Relaxed structures: R-3m KPrS2(10-14) on Pnma GeS(100)

2 cells of KPrS2(10-14) on 5 of GeS(100), with [1-210] along [001]; the film is strained by +4.8% and +2.7% in the plane and −1.5% along its normal. The learned potential PET-MAD placed the film on the substrate, for up to three pairs of terminations. DFT then relaxed up to 6 Å on each side of the interface, with the rest of the substrate held and the rest of the film rigid, and the same atoms of each slab alone.

The interface (50 Ge, 12 K, 12 Pr and 74 S atoms), relaxed in r2SCAN+rVV10:
148
Lattice="0 4.4093 0 -18.0104 0 0 0 0 56" pbc="T T F"
Ge -15.31 2.646 7.048
Ge -11.707 2.646 7.048
Ge -8.105 2.646 7.048
Ge -4.503 2.646 7.048
Ge -0.901 2.646 7.048
S -17.108 4.247 7.358
S -13.505 4.247 7.358
S -9.903 4.247 7.358
S -6.301 4.247 7.358
S -2.699 4.247 7.358
S -15.305 2.056 9.389
S -11.703 2.056 9.389
S -8.101 2.056 9.389
S -4.499 2.056 9.389
S -0.897 2.056 9.389
Ge -17.107 0.457 9.691
Ge -13.505 0.457 9.691
Ge -9.902 0.457 9.691
Ge -6.3 0.457 9.691
Ge -2.698 0.457 9.691
Ge -15.309 3.83 12.412
Ge -11.707 3.83 12.412
Ge -8.105 3.83 12.412
Ge -4.503 3.83 12.412
Ge -0.901 3.83 12.412
S -17.11 2.235 12.708
S -13.508 2.235 12.708
S -9.906 2.235 12.708
S -6.304 2.235 12.708
S -2.702 2.235 12.708
S -15.309 0.03 14.777
S -11.707 0.03 14.777
S -8.105 0.03 14.777
S -4.503 0.03 14.777
S -0.901 0.03 14.777
Ge -17.11 1.626 15.073
Ge -13.508 1.626 15.073
Ge -9.906 1.626 15.073
Ge -6.304 1.626 15.073
Ge -2.702 1.626 15.073
Ge -15.309 2.784 17.672
Ge -11.707 2.784 17.672
Ge -8.105 2.784 17.672
Ge -4.503 2.784 17.672
Ge -0.901 2.784 17.672
S -17.11 4.379 17.967
S -13.508 4.379 17.967
S -9.906 4.379 17.967
S -6.304 4.379 17.967
S -2.702 4.379 17.967
S -15.309 2.174 20.037
S -11.707 2.174 20.037
S -8.105 2.174 20.037
S -4.503 2.174 20.037
S -0.901 2.174 20.037
Ge -17.11 0.579 20.332
Ge -13.508 0.579 20.332
Ge -9.906 0.579 20.332
Ge -6.304 0.579 20.332
Ge -2.702 0.579 20.332
Ge -15.309 3.83 22.931
Ge -11.707 3.83 22.931
Ge -8.105 3.83 22.931
Ge -4.503 3.83 22.931
Ge -0.901 3.83 22.931
S -17.11 2.235 23.227
S -13.508 2.235 23.227
S -9.906 2.235 23.227
S -6.304 2.235 23.227
S -2.702 2.235 23.227
S -15.309 0.03 25.296
S -11.707 0.03 25.296
S -8.105 0.03 25.296
S -4.503 0.03 25.296
S -0.901 0.03 25.296
Ge -17.11 1.626 25.592
Ge -13.508 1.626 25.592
Ge -9.906 1.626 25.592
Ge -6.304 1.626 25.592
Ge -2.702 1.626 25.592
Ge -11.705 2.759 28.215
Ge -15.345 2.768 28.253
Ge -8.057 2.772 28.297
Ge -4.439 2.799 28.331
Ge -0.983 2.776 28.3
S -13.515 4.361 28.522
S -9.903 4.355 28.541
S -2.71 4.365 28.508
S -17.127 4.37 28.562
S -6.28 4.383 28.559
S -11.732 2.145 30.582
S -15.284 2.152 30.627
S -8.121 2.131 30.684
S -0.87 2.181 30.735
Ge -13.508 0.54 30.845
S -4.526 2.18 30.844
Ge -9.955 0.536 30.882
Ge -6.316 0.526 30.939
Ge -17.094 0.554 30.89
Ge -2.663 0.633 31.272
S -2.658 1.131 33.734
K -17.936 3.169 33.729
K -9.126 3.172 33.737
S -11.646 0.959 33.808
Pr -4.63 3.243 33.774
Pr -13.479 3.199 33.856
S -15.461 0.966 33.962
S -6.516 1.102 33.968
S -4.662 3.257 36.596
S -13.674 3.208 36.657
Pr -15.619 1.002 36.77
K -11.118 1.012 36.821
Pr -6.622 1.05 36.795
K -2.087 1.024 36.793
S -17.573 3.214 36.918
S -8.544 3.248 36.925
S -15.688 1.046 39.651
S -6.683 1.046 39.651
Pr -17.656 3.223 39.782
K -13.156 3.22 39.783
Pr -8.651 3.223 39.782
K -4.151 3.22 39.783
S -10.622 0.986 39.916
S -1.617 0.986 39.916
S -17.762 3.251 42.639
S -8.757 3.251 42.639
K -15.229 1.016 42.772
Pr -10.724 1.018 42.771
K -6.224 1.016 42.772
Pr -1.719 1.018 42.771
S -12.695 3.191 42.905
S -3.69 3.191 42.905
S -10.869 1.005 45.673
S -1.864 1.005 45.673
K -17.358 3.214 45.788
Pr -12.808 3.211 45.81
K -8.352 3.214 45.788
Pr -3.803 3.211 45.81
S -14.814 1.006 45.876
S -5.809 1.006 45.876
Pr -15.053 1.003 48.645
Pr -6.048 1.003 48.645
S -13.046 3.21 48.651
S -4.041 3.21 48.651
K -10.414 1.004 48.853
K -1.409 1.004 48.853
S -16.853 3.214 48.889
S -7.848 3.214 48.889

The strained slab of R-3m KPrS2(10-14) alone (12 K, 12 Pr and 24 S atoms), relaxed in r2SCAN+rVV10:
48
Lattice="0 4.4093 0 -18.0104 0 0 0 0 28.8" pbc="T T F"
S -11.661 1.043 6.819
S -2.656 1.048 6.82
K -9.068 3.249 6.822
K -0.064 3.255 6.823
S -15.452 1.043 7.049
S -6.446 1.048 7.049
Pr -13.461 3.248 7.093
Pr -4.455 3.252 7.094
S -13.699 3.248 9.823
S -4.694 3.251 9.824
Pr -15.691 1.044 9.882
K -11.123 1.043 9.907
Pr -6.685 1.048 9.882
K -2.118 1.042 9.909
S -17.607 3.249 10.023
S -8.601 3.251 10.023
S -15.774 1.063 12.773
S -6.769 1.063 12.773
Pr -17.742 3.24 12.905
K -13.242 3.237 12.906
Pr -8.737 3.24 12.905
K -4.237 3.237 12.906
S -10.708 1.003 13.039
S -1.702 1.003 13.039
S -17.848 3.268 15.762
S -8.842 3.268 15.762
K -15.315 1.033 15.894
Pr -10.81 1.035 15.894
K -6.31 1.033 15.894
Pr -1.805 1.035 15.894
S -12.781 3.207 16.028
S -3.776 3.207 16.028
S -10.954 1.022 18.796
S -1.949 1.022 18.796
K -17.444 3.231 18.911
Pr -12.894 3.227 18.932
K -8.438 3.231 18.911
Pr -3.889 3.227 18.932
S -14.9 1.023 18.999
S -5.894 1.023 18.999
Pr -15.139 1.02 21.768
Pr -6.134 1.02 21.768
S -13.132 3.227 21.774
S -4.127 3.227 21.774
K -10.5 1.021 21.975
K -1.494 1.021 21.975
S -16.939 3.231 22.012
S -7.933 3.231 22.012
